Relaxed crystal structures

BePtS2 (P42/mmc), relaxed in r2SCAN:
{"group": "P4_2/mmc", "cell": {"a": 3.507, "c": 10.766}, "sites": [["Pt", "2b", 0.5, 0.5, 0], ["Be", "2e", 0, 0, 0.25], ["S", "4i", 0, 0.5, 0.1424]]}

BePtS2 (P42/mmc), relaxed in PBEsol:
{"group": "P4_2/mmc", "cell": {"a": 3.49, "c": 10.661}, "sites": [["Pt", "2b", 0.5, 0.5, 0], ["Be", "2e", 0, 0, 0.25], ["S", "4i", 0, 0.5, 0.1424]]}

AuRhS2 (Pmmm), relaxed in r2SCAN:
{"group": "Pmmm", "cell": {"a": 3.484, "b": 3.525, "c": 6.293}, "sites": [["Au", "1e", 0, 0.5, 0], ["Rh", "1d", 0.5, 0, 0.5], ["S", "2q", 0, 0, 0.2604]]}

AuIrS2 (R-3m), relaxed in r2SCAN:
{"group": "R-3m", "cell": {"a": 3.582, "c": 20.759}, "sites": [["Au", "3a", 0, 0, 0], ["Ir", "3b", 0, 0, 0.5], ["S", "6c", 0, 0, 0.1109]]}
